Relaxed structures: Cmcm Ta3N5(110) on I41/amd SrCu2O2(100)

1 cell of Ta3N5(110) on 1 of SrCu2O2(100), with [1-10] along [010]; the film is strained by −1.0% and −4.3% in the plane and +2.4% along its normal. The learned potential PET-MAD placed the film on the substrate, for up to three pairs of terminations. DFT then relaxed up to 6 Å on each side of the interface, with the rest of the substrate held and the rest of the film rigid, and the same atoms of each slab alone.

The interface (28 Cu, 70 N, 28 O, 14 Sr and 42 Ta atoms), relaxed in r2SCAN+rVV10:
182
Lattice="5.4182 0 0 0 9.8326 0 0 0 57.6" pbc="T T F"
Cu 5.415 0.547 7.057
O 5.417 2.386 7.514
Sr 2.707 2.336 7.64
Sr 0.001 4.889 7.616
Cu 1.364 8.477 7.582
Cu 4.051 8.473 7.585
O 2.704 4.696 7.651
O 0 7.284 7.759
O 2.708 9.695 7.762
Cu 2.71 5.971 8.93
Cu 0 1.541 9.224
O 2.71 2.389 10.315
Cu 1.355 3.643 10.308
Cu 4.063 3.644 10.308
O 0 4.889 10.344
O 2.712 7.276 10.251
Sr 5.417 7.349 10.308
Sr 2.709 9.758 10.332
O 5.416 0.026 10.359
Cu 0.001 1.19 11.749
Cu 2.71 6.097 11.651
O 2.709 0.013 13.047
O 0 2.471 13.047
Sr 2.709 2.458 13.047
Sr 0 4.916 13.047
O 2.709 4.903 13.047
O 0 7.361 13.047
Cu 1.355 8.604 13.047
Cu 4.064 8.604 13.047
Cu 0 1.229 14.401
Cu 2.709 6.145 14.401
Sr 2.709 0 15.756
O 2.709 2.445 15.756
Cu 1.355 3.687 15.756
Cu 4.064 3.687 15.756
O 0 4.929 15.756
Sr 0 7.374 15.756
O 2.709 7.388 15.756
O 0 9.819 15.756
Cu 0 1.229 17.111
Cu 2.709 6.145 17.111
O 2.709 0.013 18.465
O 0 2.471 18.465
Sr 2.709 2.458 18.465
Sr 0 4.916 18.465
O 2.709 4.903 18.465
O 0 7.361 18.465
Cu 1.355 8.604 18.465
Cu 4.064 8.604 18.465
Cu 2.7 6.107 19.837
Cu 0.023 1.275 19.85
Sr 2.756 -0.001 21.112
O 2.711 7.395 21.118
O 0.037 0.061 21.211
O 2.742 2.482 21.205
Sr 5.376 7.386 21.162
Cu 1.373 3.698 21.281
Cu 4.083 3.715 21.254
O 0.018 4.922 21.319
Cu 0.151 1.203 22.658
Cu 2.588 6.595 22.751
O 5.37 7.387 23.63
O 2.624 9.805 23.579
Cu 1.207 8.693 23.825
Sr 2.96 2.26 23.853
Cu 3.985 8.581 23.978
O 0.258 2.332 24.13
Sr 5.316 5.001 24.061
O 2.321 5.713 24.318
Cu 0.127 0.798 25.277
N 3.416 7.751 25.948
N 3.446 4.044 26.011
Ta 2.463 5.926 26.209
N 2.715 1.119 26.335
N 0.869 4.645 26.569
Ta 1.995 8.975 26.648
Ta 1.927 2.861 26.882
N 5.417 9.62 26.945
N 1.026 7.19 26.964
N 0.165 2.345 27.615
Ta 4.697 4.155 27.562
Ta 4.733 7.804 27.567
Ta 4.119 1.058 27.898
N 3.703 5.971 27.969
N 2.977 9.121 28.309
N 3.007 2.84 28.411
N 4.923 7.757 29.645
N 4.914 4.253 29.698
N 4.237 1.062 29.952
Ta 3.864 5.988 30.032
Ta 3.223 2.946 30.413
Ta 3.218 9.043 30.358
N 2.378 4.741 30.634
N 2.403 7.251 30.7
N 1.498 9.643 31.003
N 1.53 2.353 31.116
Ta 0.689 4.16 31.358
Ta 0.685 7.836 31.356
Ta 0.065 1.082 31.603
N 5.06 5.998 31.744
N 4.396 2.828 32.001
N 4.399 9.168 32.001
N 0.854 4.252 33.401
N 0.857 7.744 33.399
N 0.191 1.082 33.657
Ta 5.187 5.999 33.794
Ta 4.567 2.923 34.041
Ta 4.564 9.075 34.045
N 3.749 4.726 34.377
N 3.75 7.272 34.381
N 2.862 2.356 34.734
N 2.86 9.641 34.735
Ta 2.046 4.16 35.069
Ta 2.042 7.836 35.067
Ta 1.422 1.082 35.314
N 0.998 5.998 35.455
N 0.335 2.828 35.712
N 0.337 9.168 35.712
N 2.211 4.252 37.111
N 2.214 7.744 37.109
N 1.548 1.082 37.368
Ta 1.126 5.999 37.505
Ta 0.506 2.923 37.752
Ta 0.502 9.075 37.755
N 5.106 4.726 38.087
N 5.107 7.272 38.092
N 4.218 2.356 38.445
N 4.216 9.641 38.445
Ta 3.402 4.16 38.78
Ta 3.399 7.836 38.778
Ta 2.779 1.082 39.025
N 2.355 5.998 39.166
N 1.692 2.828 39.422
N 1.694 9.168 39.422
N 3.567 4.252 40.822
N 3.571 7.744 40.82
N 2.905 1.082 41.078
Ta 2.482 5.999 41.216
Ta 1.862 2.923 41.463
Ta 1.859 9.075 41.466
N 1.044 4.726 41.798
N 1.045 7.272 41.802
N 0.157 2.356 42.156
N 0.155 9.641 42.156
Ta 4.759 4.16 42.49
Ta 4.755 7.836 42.489
Ta 4.136 1.082 42.735
N 3.712 5.998 42.876
N 3.048 2.828 43.133
N 3.051 9.168 43.133
N 4.924 4.252 44.533
N 4.928 7.744 44.531
N 4.261 1.082 44.789
Ta 3.839 5.999 44.926
Ta 3.219 2.923 45.174
Ta 3.216 9.075 45.177
N 2.401 4.726 45.509
N 2.402 7.272 45.513
N 1.503 2.345 45.797
N 1.5 9.65 45.796
Ta 0.689 4.141 46.161
Ta 0.685 7.854 46.159
Ta 0.05 1.082 46.426
N 5.065 5.999 46.596
N 4.413 2.823 46.862
N 4.413 9.175 46.862
N 0.978 4.245 48.166
N 0.977 7.751 48.167
N 0.315 1.083 48.46
Ta 5.19 5.999 48.664
Ta 4.602 2.918 49.006
Ta 4.603 9.079 49.006
N 3.817 4.718 49.221
N 3.822 7.281 49.236
N 3.006 2.329 49.788
Ta 1.934 4.167 49.773
Ta 1.933 7.835 49.773
N 3.002 9.671 49.772
Ta 1.415 1.083 50.029
N 1.249 5.999 50.246
N 0.544 2.837 50.531
N 0.543 9.164 50.534

The strained slab of Cmcm Ta3N5(110) alone (70 N and 42 Ta atoms), relaxed in r2SCAN+rVV10:
112
Lattice="5.4182 0 0 0 9.8326 0 0 0 38.4" pbc="T T F"
N 3.434 4.219 6.946
N 3.352 7.716 6.905
N 2.736 1.057 7.244
Ta 2.536 5.974 7.441
N 0.931 4.691 7.541
Ta 2.02 2.884 7.681
Ta 1.995 9.033 7.691
N 0.055 9.602 8.03
N 1.027 7.187 8.059
N 0.18 2.345 8.357
Ta 4.786 4.144 8.445
Ta 4.752 7.84 8.532
Ta 4.17 1.069 8.783
N 3.644 5.975 9.006
N 2.998 2.842 9.283
N 2.986 9.135 9.288
N 4.961 4.253 10.603
N 4.935 7.754 10.605
N 4.281 1.071 10.864
Ta 3.889 5.979 11.033
Ta 3.262 2.933 11.302
Ta 3.253 9.051 11.316
N 2.431 4.731 11.622
N 2.425 7.253 11.633
N 1.55 2.35 11.987
N 1.541 9.64 11.983
Ta 0.724 4.158 12.292
Ta 0.72 7.834 12.29
Ta 0.1 1.08 12.537
N 5.094 5.997 12.678
N 4.431 2.826 12.935
N 4.433 9.166 12.935
N 0.889 4.25 14.334
N 0.892 7.742 14.332
N 0.225 1.08 14.591
Ta 5.222 5.997 14.728
Ta 4.602 2.921 14.975
Ta 4.598 9.073 14.978
N 3.784 4.724 15.31
N 3.784 7.27 15.315
N 2.896 2.354 15.668
N 2.894 9.639 15.668
Ta 2.08 4.158 16.003
Ta 2.076 7.834 16.001
Ta 1.457 1.08 16.248
N 1.033 5.997 16.389
N 0.369 2.826 16.645
N 0.372 9.166 16.645
N 2.245 4.25 18.045
N 2.249 7.742 18.043
N 1.582 1.08 18.301
Ta 1.16 5.997 18.439
Ta 0.54 2.921 18.686
Ta 0.537 9.073 18.689
N 5.14 4.724 19.021
N 5.141 7.27 19.025
N 4.253 2.354 19.378
N 4.251 9.639 19.379
Ta 3.437 4.158 19.713
Ta 3.433 7.834 19.712
Ta 2.813 1.08 19.958
N 2.389 5.997 20.099
N 1.726 2.826 20.356
N 1.728 9.166 20.356
N 3.602 4.25 21.756
N 3.605 7.742 21.754
N 2.939 1.08 22.012
Ta 2.517 5.997 22.149
Ta 1.897 2.921 22.396
Ta 1.893 9.073 22.4
N 1.079 4.724 22.732
N 1.08 7.27 22.736
N 0.191 2.354 23.089
N 0.189 9.639 23.09
Ta 4.794 4.158 23.424
Ta 4.79 7.834 23.422
Ta 4.17 1.08 23.669
N 3.746 5.997 23.81
N 3.083 2.826 24.067
N 3.085 9.166 24.067
N 4.959 4.25 25.466
N 4.962 7.742 25.464
N 4.296 1.08 25.723
Ta 3.874 5.997 25.86
Ta 3.254 2.921 26.107
Ta 3.25 9.073 26.11
N 2.436 4.724 26.442
N 2.436 7.27 26.447
N 1.537 2.343 26.731
N 1.534 9.648 26.73
Ta 0.723 4.139 27.095
Ta 0.72 7.852 27.093
Ta 0.084 1.08 27.36
N 5.099 5.997 27.529
N 4.448 2.821 27.796
N 4.448 9.172 27.796
N 1.013 4.243 29.1
N 1.011 7.749 29.101
N 0.35 1.081 29.394
Ta 5.224 5.997 29.597
Ta 4.637 2.916 29.94
Ta 4.637 9.077 29.94
N 3.851 4.716 30.155
N 3.856 7.279 30.17
N 3.04 2.327 30.721
Ta 1.968 4.165 30.707
Ta 1.968 7.833 30.707
N 3.037 9.669 30.706
Ta 1.449 1.081 30.962
N 1.283 5.997 31.18
N 0.579 2.835 31.465
N 0.577 9.162 31.468
